Relaxed structures: Ir3Pt on amorphous SiO2

The learned potential PET-MAD made the oxide and the electrode by melting and quenching. DFT then relaxed the atoms toward forces of 0.1 eV/Å.

A periodic stack of oxide and electrode (Ir63O68Pt21Si34), relaxed in r2SCAN:
186
Lattice="10.5 0 0 0 10.5 0 0 0 25.2028" pbc="T T T"
Si 5.847 4.17 0.339
Si 3.053 5.091 0.311
O 8.198 1.94 0.43
O 2.231 3.701 0.554
O 4.7 8.901 0.571
O 7.266 9.066 0.762
Si 3.396 9.878 0.798
O 4.537 4.899 0.884
O 8.473 6.42 0.927
Si 10.098 6.361 0.891
O 10.433 4.778 0.972
O 2.086 8.944 0.983
O 0.173 2.086 1.216
O 2.364 6.241 1.153
Si 0.868 3.551 1.421
O 6.969 4.18 1.506
Si 9.178 1.592 1.664
Si 1.917 7.601 1.857
Si 7.662 5.541 2.024
O 0.318 7.287 2.046
O 9.076 0.001 2.058
O 3.495 0.418 2.051
Si 7.616 9.737 2.204
O 6.645 0.488 2.543
O 6.48 6.409 2.681
O 8.703 2.543 2.879
O 1.128 3.647 3.023
O 2.985 7.834 3.024
O 8.821 5.281 3.115
O 4.972 2.351 3.268
O 7.41 8.696 3.446
Si 3.787 1.179 3.465
Si 6.098 1.265 3.849
Si 6.65 7.338 3.994
O 2.413 1.677 4.167
Si 1.204 2.743 4.359
O 4.848 0.339 4.456
Si 8.733 2.557 4.492
Si 3.503 7.538 4.52
O 5.149 7.454 4.596
Si 8.879 5.5 4.711
O 7.351 1.688 4.833
O 10.28 2.046 4.785
O 2.696 6.146 4.893
O 7.704 6.596 5.034
O 10.395 5.926 5.104
O 8.554 3.983 5.25
O 2.997 8.803 5.341
O 1.526 3.893 5.502
Si 1.393 5.595 5.711
Pt 2.944 8.929 7.281
Pt 4.519 0.799 7.47
Ir 1.837 3.595 7.609
Pt 4.533 3.566 7.577
Ir 7.215 0.581 7.707
Ir 1.741 0.8 7.826
Pt 1.518 6.498 7.811
Ir 9.781 0.399 8.198
Ir 9.583 7.171 8.939
Ir 0.937 8.912 8.909
Ir 8.204 9.064 8.927
Pt 8.416 2.356 9.106
Pt 5.925 7.517 9.342
Ir 5.86 2.219 9.384
Ir 3.145 2.273 9.442
Ir 5.85 4.913 9.416
Pt 8.463 4.927 9.363
Ir 3.209 4.958 9.403
Ir 0.473 2.323 9.451
Ir 0.557 4.856 9.543
Ir 3.251 7.558 9.537
Ir 5.879 10.106 9.533
Ir 3.23 10.133 9.565
Pt 9.8 10.127 10.879
Ir 7.215 3.589 11.312
Ir 7.183 6.228 11.317
Ir 9.783 6.304 11.335
Pt 1.817 0.96 11.415
Ir 7.243 0.967 11.401
Ir 1.846 3.579 11.437
Pt 4.544 3.567 11.379
Ir 1.872 6.214 11.351
Ir 4.543 6.191 11.368
Ir 1.855 8.816 11.395
Pt 7.299 8.863 11.419
Pt 4.564 0.957 11.482
Ir 4.575 8.817 11.459
Ir 9.437 2.205 11.561
Ir 8.533 4.982 13.159
Ir 0.573 4.926 13.267
Ir 0.564 7.508 13.322
Ir 0.622 2.293 13.417
Ir 3.257 2.264 13.44
Ir 5.99 2.282 13.45
Ir 3.241 4.878 13.383
Ir 5.939 4.867 13.396
Pt 3.224 7.496 13.383
Ir 5.912 7.499 13.411
Ir 8.537 7.554 13.417
Pt 0.575 10.123 13.386
Ir 3.244 10.132 13.43
Ir 8.496 10.192 13.438
Ir 5.911 10.151 13.458
Pt 8.55 2.526 13.978
Ir 4.621 3.573 15.224
Pt 1.858 3.618 15.323
Ir 7.385 6.024 15.251
Ir 1.767 6.181 15.28
Ir 4.651 6.196 15.299
Ir 1.936 0.969 15.447
Ir 4.577 0.96 15.417
Ir 9.694 4.582 15.413
Ir 9.791 8.665 15.402
Ir 1.907 8.795 15.377
Ir 4.574 8.821 15.393
Ir 7.209 8.75 15.375
Ir 7.184 0.94 15.549
Pt 9.811 0.886 15.561
Ir 8.448 2.838 16.823
Ir 5.93 2.611 17.119
Ir 0.556 7.281 17.23
Ir 3.169 7.338 17.218
Ir 3.262 2.415 17.278
Pt 0.52 2.581 17.277
Ir 8.545 7.314 17.282
Ir 0.649 9.962 17.323
Ir 3.203 10.104 17.265
Ir 5.808 10.098 17.29
Ir 7.127 4.942 17.445
Ir 8.524 9.924 17.371
Pt 5.832 7.43 17.492
Pt 4.524 4.884 17.562
Ir 1.901 4.98 17.567
Pt 9.763 5.034 17.884
O 7.009 10.094 18.93
O 8.73 1.165 19.79
Si 6.056 7.479 19.799
O 1.044 1.087 19.959
O 5.66 5.898 20.025
Si 7.248 0.613 20.161
O 3.695 1.587 20.157
O 6.27 1.893 20.238
O 0.763 4.792 20.488
Si 10.067 1.187 20.652
O 5.157 8.533 20.795
O 7.349 7.71 20.896
Si 2.337 1.246 20.953
Si 4.907 2.251 21.018
O 4.678 3.832 21.18
Si 5.6 5.132 21.428
O 9.977 2.61 21.451
O 7.078 10.276 21.544
O 2.517 6.43 21.591
O 10.037 10.383 21.58
Si 0.742 3.586 21.659
Si 1.005 5.911 21.692
O 2.006 2.592 21.824
Si 6.466 8.781 21.8
O 7.052 4.601 21.913
O 2.596 10.468 21.892
O 0.045 7.162 21.998
O 4.831 1.602 22.509
O 4.976 6.226 22.453
O 0.756 4.716 22.834
Si 3.488 6.697 22.861
O 7.259 1.934 23.188
O 8.426 6.335 23.236
Si 10.043 10.123 23.159
Si 7.755 4.902 23.341
Si 9.641 7.346 23.35
O 3.275 8.257 23.271
Si 2.529 9.706 23.316
O 6.228 8.597 23.419
O 9.059 8.866 23.437
O 0.961 9.564 23.65
O 9.703 1.061 23.815
Si 5.788 1.66 23.804
O 8.839 3.767 23.807
O 3.08 5.639 24.006
Si 8.569 2.187 24.083
O 6.538 5.041 24.38
O 3.155 0.084 24.54
O 5.881 0.332 24.654
O 0.025 6.984 24.656
O 5.372 2.784 24.88
Si 6.043 9.266 24.908

A periodic stack of oxide and electrode (Ir63O68Pt21Si34), relaxed in r2SCAN:
186
Lattice="10.5 0 0 0 10.5 0 0 0 27.1658" pbc="T T T"
O 6.899 6.896 0.145
O 5.307 4.714 0.33
Si 3.362 7.788 0.406
Si 5.11 3.17 0.771
O 6.599 2.553 0.929
O 9.271 3.21 0.907
O 7.016 9.469 0.895
Si 0.137 4.103 0.97
Si 5.829 6.081 1.035
O 4.545 7.046 1.228
O 1.476 3.256 1.3
O 2.651 8.834 1.397
Si 8.021 2.546 1.714
O 2.47 0.951 1.93
O 8.401 0.999 1.984
O 4.109 3.093 2.056
O 10.383 5.198 2.134
Si 2.58 2.532 2.228
Si 7.722 10.05 2.22
O 6.605 5.666 2.398
Si 2.338 9.947 2.506
O 8.858 8.974 2.619
O 0.841 9.683 3.03
O 7.724 3.337 3.103
O 6.637 10.212 3.411
Si 7.271 4.814 3.606
Si 10.13 8.803 3.596
Si 10.204 5.703 3.656
O 0.051 7.269 3.718
O 3.37 9.842 3.741
O 2.237 2.869 3.772
O 8.655 5.496 4.136
O 4.627 6.932 4.344
O 0.82 4.98 4.585
O 10.361 1.371 4.667
O 6.102 4.696 4.746
Si 2.004 3.949 4.953
Si 6.459 10.271 5.018
O 9.688 9.34 5.069
Si 4.788 5.532 5.216
O 3.426 4.66 5.295
Si 3.589 10.251 5.286
O 5.045 0.514 5.372
Si 9.389 0.351 5.55
O 7.783 0.53 5.636
O 6.314 8.735 5.569
Si 4.964 7.831 5.704
O 2.314 0.582 5.819
Si 0.98 1.492 5.907
O 3.76 8.846 6.099
O 1.439 3.016 6.175
O 5.082 6.441 6.594
O 10.316 0.749 6.884
Pt 9.797 0.701 9.13
Pt 9.871 5.964 9.091
Ir 9.888 3.353 9.2
Ir 9.84 8.581 9.249
Pt 1.852 2.046 9.405
Pt 7.338 2.029 9.418
Pt 1.868 9.871 9.407
Pt 7.339 9.885 9.437
Pt 4.683 2.002 9.509
Ir 4.648 4.648 9.546
Ir 1.801 4.666 9.496
Ir 7.368 4.683 9.46
Ir 7.382 7.245 9.492
Ir 1.818 7.254 9.515
Ir 4.64 7.274 9.529
Pt 4.673 9.894 9.497
Pt 0.637 0.713 11.449
Ir 3.335 0.707 11.421
Ir 8.493 0.706 11.443
Ir 3.278 3.328 11.38
Ir 5.92 3.329 11.421
Ir 3.284 5.951 11.368
Ir 5.941 5.958 11.411
Ir 3.295 8.592 11.402
Ir 5.925 8.617 11.439
Ir 0.647 3.343 11.454
Pt 8.549 3.329 11.457
Ir 0.658 5.958 11.459
Pt 8.554 5.962 11.483
Ir 0.642 8.581 11.466
Ir 8.526 8.603 11.475
Ir 4.567 2.011 13.349
Ir 1.988 4.631 13.346
Ir 1.985 7.284 13.334
Ir 1.977 2.027 13.4
Pt 7.165 1.979 13.384
Ir 9.833 2.019 13.434
Ir 4.61 4.635 13.372
Ir 9.864 4.647 13.436
Ir 4.6 7.275 13.357
Ir 7.199 7.279 13.446
Ir 9.845 7.299 13.42
Ir 1.983 9.899 13.384
Ir 4.606 9.916 13.386
Ir 7.196 9.884 13.402
Ir 9.826 9.907 13.416
Ir 7.213 4.643 13.486
Ir 0.662 0.707 15.394
Ir 3.269 0.723 15.419
Ir 5.874 0.701 15.403
Ir 0.669 3.33 15.352
Ir 3.265 3.333 15.43
Pt 0.636 5.976 15.366
Pt 3.282 5.962 15.404
Ir 5.917 5.97 15.425
Ir 8.537 5.995 15.422
Ir 0.634 8.603 15.396
Ir 3.262 8.59 15.391
Ir 5.911 8.586 15.378
Ir 8.556 8.613 15.442
Pt 8.558 0.713 15.463
Pt 5.924 3.327 15.47
Ir 8.577 3.348 15.458
Ir 1.805 2.045 17.35
Ir 7.393 7.293 17.348
Ir 1.865 9.907 17.325
Ir 4.507 9.905 17.319
Ir 7.203 9.916 17.282
Ir 4.496 2.033 17.375
Ir 1.818 4.641 17.372
Ir 4.468 4.659 17.416
Ir 1.848 7.255 17.357
Ir 4.527 7.282 17.363
Ir 7.539 2.029 17.476
Pt 7.536 4.671 17.473
Ir 9.972 3.32 17.614
Ir 10.042 0.773 17.805
Ir 10.024 5.964 17.757
Ir 10.195 8.621 17.997
Pt 5.963 0.722 19.233
Pt 5.926 3.335 19.189
Pt 5.938 5.968 19.205
Pt 5.968 8.597 19.218
Ir 8.485 9.874 19.342
O 9.206 5.95 19.572
Si 0.413 8.604 20.213
O 1.613 9.699 20.648
O 0.833 1.836 20.709
Si 10.016 5.932 20.936
O 0.616 7.151 20.966
O 0.316 4.521 21.109
O 9.595 9.168 21.165
Si 1.498 0.567 21.517
Si 0.176 3.017 21.638
O 9.132 2.605 21.812
O 8.895 6.068 22.122
O 2.81 1.262 22.217
O 6.565 2.299 22.357
O 3.602 6.494 22.467
O 8.302 0.211 22.745
Si 8.091 1.791 22.719
O 6.414 7.054 22.672
Si 9.633 9.807 22.669
O 0.485 0.181 22.755
O 3.412 3.886 22.941
O 0.969 2.948 23.064
Si 2.527 2.539 23.22
Si 7.668 6.111 23.157
Si 4.908 7.1 23.286
O 6.955 4.702 23.438
Si 3.37 5.346 23.653
Si 6.627 3.183 23.764
O 4.596 8.605 23.778
O 9.62 8.75 23.849
O 8.013 2.427 24.244
O 4.692 5.94 24.47
O 8.286 6.63 24.562
O 2.873 2.077 24.725
O 5.377 2.937 24.715
O 2.118 5.365 24.681
Si 9.393 7.704 25.044
O 4.8 0.354 25.118
Si 4.909 9.261 25.221
Si 4.343 1.867 25.352
O 0.318 7.07 25.379
O 6.42 8.867 25.602
Si 1.323 5.968 25.967
O 3.909 8.656 26.328
O 8.835 8.416 26.391
O 0.443 4.835 26.725
O 4.291 2.251 26.901
Si 7.292 8.402 26.871
O 2.33 6.665 27.027

A periodic stack of oxide and electrode (Ir63O68Pt21Si34), relaxed in r2SCAN:
186
Lattice="10.5 0 0 0 10.5 0 0 0 27.9565" pbc="T T T"
O 4.134 1.562 0.12
O 7.298 8.695 0.696
Si 8.656 7.819 0.905
Si 5.813 9.132 1.14
O 2.057 0.408 1.172
Si 4.733 1.506 1.614
O 9.597 8.834 1.692
O 5.601 0.148 1.778
O 8.769 6.429 1.774
O 5.325 2.968 2.126
O 5.467 7.944 2.153
O 10.413 0.599 2.386
O 0.905 6.24 2.38
O 3.052 4.566 2.488
Si 1.518 0.906 2.653
O 3.427 1.786 2.689
Si 9.864 5.879 2.857
Si 9.494 9.905 2.865
Si 3.973 3.349 3.023
O 9.795 4.27 3.049
Si 2.283 5.861 3.158
O 1.12 2.382 3.32
O 3.366 7.048 3.302
O 8.015 10.467 3.326
Si 4.878 7.561 3.569
O 2.039 10.312 3.766
Si 10.262 3.021 3.982
O 10.087 9.19 4.181
O 8.901 2.193 4.316
O 5.802 6.454 4.34
O 9.52 6.522 4.307
O 4.991 8.908 4.466
O 4.237 3.614 4.578
Si 7.933 0.93 4.658
O 1.802 5.553 4.66
O 6.377 1.348 5.02
O 0.342 3.474 5.44
Si 2.337 10.288 5.359
O 3.487 0.971 5.476
Si 9.95 9.594 5.733
O 8.663 0.1 5.879
Si 1.214 4.738 5.911
Si 6.155 6.337 5.939
Si 9.343 6.657 5.906
Si 5.041 1.173 5.99
Si 4.699 8.921 6.073
O 3.066 8.994 6.071
O 0.869 10.338 6.115
Si 4.185 3.929 6.173
O 7.765 6.256 6.205
O 5.289 5.071 6.478
O 9.636 8.166 6.456
O 2.637 4.26 6.631
O 0.038 5.709 6.598
O 5.453 7.625 6.668
O 5.335 10.262 6.744
O 4.831 2.566 6.845
Pt 9.986 5.242 9.049
Pt 4.914 2.815 9.272
Pt 4.815 5.719 9.299
Pt 7.265 9.736 9.269
Pt 0.904 0.496 9.439
Pt 7.446 2.018 9.413
Pt 3.616 0.528 9.498
Ir 2.192 5.413 9.484
Ir 10.037 2.657 9.635
Ir 2.083 2.84 9.588
Pt 2.292 8.623 9.609
Ir 7.201 4.56 9.838
Ir 4.935 8.652 9.817
Ir 7.011 7.137 9.885
Ir 9.088 8.473 10.544
Ir 0.749 6.984 10.852
Ir 8.942 0.564 10.961
Ir 3.648 4.15 11.227
Ir 6.039 0.221 11.289
Ir 8.835 5.947 11.263
Ir 3.496 6.815 11.347
Ir 0.544 4.369 11.353
Ir 6.016 2.929 11.602
Ir 2.103 1.442 11.712
Ir 8.754 3.224 11.743
Pt 0.714 9.649 11.704
Ir 3.503 9.698 11.746
Ir 5.832 5.603 11.793
Ir 5.642 8.144 12.292
Ir 7.837 9.397 12.746
Ir 9.849 7.757 12.923
Pt 4.411 1.304 13.045
Pt 10.238 1.341 13.142
Ir 7.545 1.432 13.242
Ir 2.111 3.448 13.246
Ir 1.74 6.077 13.22
Ir 9.706 5.061 13.542
Ir 7.546 6.724 13.488
Ir 4.605 4.103 13.589
Ir 3.381 8.024 13.665
Pt 7.23 4.108 13.821
Ir 2.098 10.43 13.85
Pt 6.05 10.139 14.616
Ir 1.11 8.247 14.695
Pt 9.463 9.719 14.841
Ir 5.538 7.58 14.884
Ir 5.805 2.3 15.07
Ir 9.301 3.044 15.15
Ir 1.183 1.966 15.28
Ir 3.501 5.901 15.343
Ir 1.015 4.597 15.36
Ir 9.48 6.997 15.456
Ir 3.663 0.628 15.71
Ir 3.386 3.269 15.675
Pt 7.162 5.882 16.009
Ir 7.95 0.921 16.061
Ir 3.369 8.479 16.341
Ir 7.443 8.663 16.362
Ir 1.175 10.203 16.481
Ir 1.322 6.839 16.707
Ir 7.379 3.303 16.965
Ir 5.056 4.715 17.097
Ir 9.487 4.872 17.058
Ir 5.295 9.995 17.276
Ir 10.101 1.956 17.431
Ir 4.958 2.095 17.491
Ir 2.283 1.802 17.714
Ir 2.465 4.652 17.664
Pt 5.399 7.328 17.781
Pt 9.447 9.918 17.792
Ir 8.992 7.284 18.042
Ir 7.812 1.311 18.624
Pt 2.941 9.886 18.623
Ir 7.146 5.474 18.664
Ir 2.931 7.104 18.652
Pt 0.683 8.41 18.938
Pt 7.173 9.161 18.897
Ir 0.444 5.764 18.961
Ir 8.903 3.578 19.194
Pt 0.982 3.273 19.372
Ir 4.572 5.277 19.419
Ir 6.244 3.172 19.493
Ir 5.385 0.655 19.553
Ir 3.678 2.825 19.587
O 6.732 10.008 20.836
Si 10.219 9.084 20.884
O 10.066 0.202 21.169
O 6.309 7.503 21.467
O 8.828 8.462 21.536
Si 7.257 8.817 21.781
O 4.474 5.596 21.939
O 0.966 8.672 21.859
O 1.949 6.232 22.062
O 3.69 8.129 22.081
Si 4.981 7.138 22.289
O 0.228 2.404 22.36
Si 2.123 7.803 22.478
Si 10.225 0.883 22.606
O 2.525 3.718 22.553
Si 3.052 5.229 22.7
Si 1.139 3.322 23.321
O 6.974 9.188 23.349
O 8.93 0.742 23.638
O 0.684 0.082 23.703
O 0.34 4.662 23.787
O 5.393 7.192 23.862
O 1.97 7.878 24.098
O 3.248 5.607 24.278
Si 6.191 8.429 24.543
O 1.501 2.534 24.681
Si 9.926 0.028 24.768
O 9.333 6.271 25.174
Si 2.503 6.775 25.158
Si 0.037 5.191 25.302
O 9.562 9.044 25.276
O 5.1 9.371 25.297
O 7.262 7.849 25.608
Si 8.853 7.683 25.829
O 1.298 6.011 25.922
O 10.159 1.089 25.986
Si 0.631 2.402 26.045
O 10.325 3.827 26.204
O 3.382 7.59 26.239
Si 4.019 9.068 26.474
O 2.885 10.236 26.638
O 1.707 2.126 27.21
O 9.203 7.516 27.39
Si 2.661 0.93 27.727
O 4.809 9.03 27.867
